Relaxed structures: Fm-3m CsH(111) on I4/mmm Bi2O2Se(101)

6 cells of CsH(111) on 4 of Bi2O2Se(101), with [01-1] along [13-1]; the film is strained by +0.1% and −3.9% in the plane and +1.7% along its normal. The learned potential PET-MAD placed the film on the substrate, for up to three pairs of terminations. DFT then relaxed up to 6 Å on each side of the interface, with the rest of the substrate held and the rest of the film rigid, and the same atoms of each slab alone.

The interface (48 Bi, 30 Cs, 30 H, 48 O and 24 Se atoms), relaxed in r2SCAN+rVV10:
180
Lattice="-5.8267 6.4131 0 -9.7112 -6.4131 0 0 0 53.76" pbc="T T F"
Bi -9.727 -5.056 6.795
Bi -11.669 1.358 6.795
Bi -7.784 1.358 6.795
Bi -3.9 1.358 6.795
O -11.655 -3.82 6.971
O -7.77 -3.82 6.971
O -9.713 2.593 6.971
O -5.828 2.593 6.971
Se -13.59 -0.577 7.895
Se -9.706 -0.577 7.895
Se -5.821 -0.577 7.895
Se -1.937 -0.577 7.895
O -9.712 -4.182 8.774
O -11.654 2.232 8.774
O -7.77 2.232 8.774
O -3.885 2.232 8.774
Bi -11.656 -2.987 8.983
Bi -7.772 -2.987 8.983
Bi -9.714 3.426 8.983
Bi -5.829 3.426 8.983
Bi -9.712 -5.953 10.369
Bi -11.654 0.46 10.369
Bi -7.77 0.46 10.369
Bi -3.885 0.46 10.369
O -7.769 -4.659 10.654
O -9.711 1.754 10.654
O -5.827 1.754 10.654
O -1.942 1.754 10.654
Se -13.596 -1.707 11.575
Se -9.711 -1.707 11.575
Se -5.827 -1.707 11.575
Se -7.769 4.706 11.575
O -9.711 -5.208 12.5
O -11.653 1.205 12.5
O -7.769 1.205 12.5
O -3.884 1.205 12.5
Bi -11.653 -4.006 12.882
Bi -7.769 -4.006 12.882
Bi -9.711 2.407 12.882
Bi -5.827 2.407 12.882
Bi -11.653 -0.585 13.97
Bi -7.769 -0.585 13.97
Bi -3.884 -0.585 13.97
Bi -5.827 5.828 13.97
O -13.596 0.617 14.351
O -9.711 0.617 14.351
O -5.827 0.617 14.351
O -1.942 0.617 14.351
Se -9.711 -2.884 15.277
Se -5.827 -2.884 15.277
Se -7.769 3.529 15.277
Se -3.884 3.529 15.277
O -9.711 -6.385 16.203
O -11.653 0.029 16.203
O -7.769 0.029 16.203
O -3.884 0.029 16.203
Bi -13.596 1.231 16.584
Bi -9.711 1.231 16.584
Bi -5.827 1.231 16.584
Bi -1.942 1.231 16.584
Bi -11.653 -1.762 17.672
Bi -7.769 -1.762 17.672
Bi -3.884 -1.762 17.672
Bi -5.827 4.652 17.672
O -13.596 -0.56 18.053
O -9.711 -0.56 18.053
O -5.827 -0.56 18.053
O -1.942 -0.56 18.053
Se -9.711 -4.06 18.979
Se -11.653 2.353 18.979
Se -7.769 2.353 18.979
Se -3.884 2.353 18.979
O -11.653 -1.148 19.905
O -7.769 -1.148 19.905
O -3.884 -1.148 19.905
O -5.827 5.265 19.905
Bi -13.596 0.054 20.287
Bi -9.711 0.054 20.287
Bi -5.827 0.054 20.287
Bi -1.942 0.054 20.287
Bi -11.653 -2.938 21.374
Bi -7.769 -2.938 21.374
Bi -9.711 3.475 21.374
Bi -5.827 3.475 21.374
O -13.596 -1.736 21.756
O -9.711 -1.736 21.756
O -5.827 -1.736 21.756
O -7.769 4.677 21.756
Se -3.903 1.159 22.64
Se -9.713 -5.229 22.668
Se -7.808 1.136 22.655
Se -11.662 1.168 22.675
O -11.635 -2.303 23.606
O -7.782 -2.299 23.6
O -3.892 -2.263 23.585
O -5.838 4.136 23.585
Bi -13.601 -1.082 23.924
Bi -9.695 -1.026 23.883
Bi -5.794 -1.02 23.893
Bi -1.917 -1.037 23.908
Bi -11.689 -3.982 25.227
Bi -7.702 -3.99 25.172
Bi -5.774 2.417 25.241
Bi -9.666 2.462 25.202
O -5.828 -2.804 25.406
O -7.802 3.615 25.409
O -3.895 3.571 25.405
O -9.667 -2.827 25.503
Se -11.711 -0.061 26.357
Se -0.047 -0.005 26.441
Se -3.976 0.117 26.416
Se -7.947 0.023 26.476
O -7.685 -3.3 27.326
O -11.641 -3.212 27.301
O -9.811 3.108 27.314
O -5.947 3.087 27.288
Bi -9.487 -2.075 27.492
Bi -5.705 -2.008 27.54
Bi -7.555 4.45 27.546
Bi -13.3 -1.811 27.659
Cs -10.448 1.187 29.259
Cs -6.029 1.222 29.305
Cs -1.736 1.233 29.311
H -12.364 -1.297 29.51
H -6.854 4.418 29.781
H -5.447 -2.355 29.904
H -9.763 -3.783 31.182
H -8.308 0.647 31.177
H -3.931 1.41 31.333
Cs -4.522 4.172 32.098
Cs -7.175 -4.16 32.199
Cs -8.768 3.353 32.229
Cs -10.225 -1.208 32.433
Cs -5.948 -0.21 32.723
Cs -1.645 0.983 33.014
H -14.569 0.193 34.146
H -10.619 1.462 34.135
H -6.419 2.507 34.156
H -7.826 -1.993 34.287
H -11.997 -2.915 34.362
H -3.511 -0.918 34.432
Cs -9.51 -3.686 36.119
Cs -5.302 -2.617 36.119
Cs -12.424 -0.479 36.119
Cs -8.215 0.589 36.119
Cs -4.007 1.658 36.119
Cs -6.92 4.865 36.119
H -7.136 -4.399 37.974
H -10.05 -1.192 37.974
H -5.841 -0.123 37.974
H -1.633 0.946 37.974
H -8.755 3.083 37.974
H -4.547 4.152 37.974
Cs -11.884 -2.973 39.828
Cs -7.676 -1.905 39.828
Cs -3.468 -0.836 39.828
Cs -14.797 0.233 39.828
Cs -10.589 1.302 39.828
Cs -6.381 2.371 39.828
H -5.193 -2.653 41.622
H -12.314 -0.516 41.622
H -3.898 1.622 41.622
H -9.568 -3.682 41.727
H -8.273 0.593 41.727
H -6.979 4.868 41.727
Cs -7.076 -4.411 43.322
Cs -5.781 -0.136 43.322
Cs -4.486 4.139 43.322
Cs -9.93 -1.235 43.766
Cs -1.514 0.903 43.766
Cs -8.636 3.041 43.766
H -7.414 -1.97 45.137
H -14.535 0.168 45.137
H -6.119 2.306 45.137
H -12.101 -2.939 45.603
H -3.685 -0.801 45.603
H -10.807 1.336 45.603
Cs -5.5 -2.578 46.979
Cs -12.622 -0.44 46.979
Cs -4.205 1.698 46.979

The strained slab of Fm-3m CsH(111) alone (30 Cs and 30 H atoms), relaxed in r2SCAN+rVV10:
60
Lattice="-5.8267 6.4131 0 -9.7112 -6.4131 0 0 0 32" pbc="T T F"
Cs -10.932 1.481 7.036
Cs -1.528 1.125 7.089
Cs -6.352 2.609 7.16
H -8.338 0.949 8.388
H -12.461 -0.31 8.543
H -4.022 1.703 8.531
H -7.012 5.021 8.584
H -5.381 -2.742 8.75
H -9.84 -3.821 8.931
Cs -10.033 -1.164 10.309
Cs -5.913 -0.21 10.3
Cs -4.42 4.325 10.377
Cs -7.32 -4.378 10.511
Cs -8.834 3.162 10.58
Cs -1.803 0.922 10.819
H -6.314 2.394 12.226
H -7.709 -1.852 12.321
H -10.626 1.288 12.323
H -11.887 -2.908 12.353
H -3.607 -0.853 12.413
H -14.867 0.198 12.401
Cs -9.515 -3.691 14.203
Cs -5.307 -2.623 14.203
Cs -12.428 -0.485 14.203
Cs -8.22 0.584 14.203
Cs -4.012 1.653 14.203
Cs -6.925 4.859 14.203
H -7.141 -4.404 16.058
H -10.054 -1.197 16.058
H -5.846 -0.129 16.058
H -1.638 0.94 16.058
H -8.759 3.078 16.058
H -4.551 4.147 16.058
Cs -11.889 -2.979 17.912
Cs -7.68 -1.91 17.912
Cs -3.472 -0.841 17.912
Cs -14.802 0.228 17.912
Cs -10.594 1.297 17.912
Cs -6.386 2.365 17.912
H -5.197 -2.659 19.706
H -12.319 -0.521 19.706
H -3.902 1.617 19.706
H -9.573 -3.688 19.811
H -8.278 0.588 19.811
H -6.983 4.863 19.811
Cs -7.081 -4.417 21.406
Cs -5.786 -0.141 21.406
Cs -4.491 4.134 21.406
Cs -9.935 -1.24 21.85
Cs -1.519 0.898 21.85
Cs -8.64 3.035 21.85
H -7.418 -1.975 23.221
H -14.54 0.163 23.221
H -6.124 2.3 23.221
H -12.106 -2.944 23.687
H -3.69 -0.807 23.687
H -10.811 1.331 23.687
Cs -5.505 -2.583 25.062
Cs -12.626 -0.445 25.062
Cs -4.21 1.692 25.062
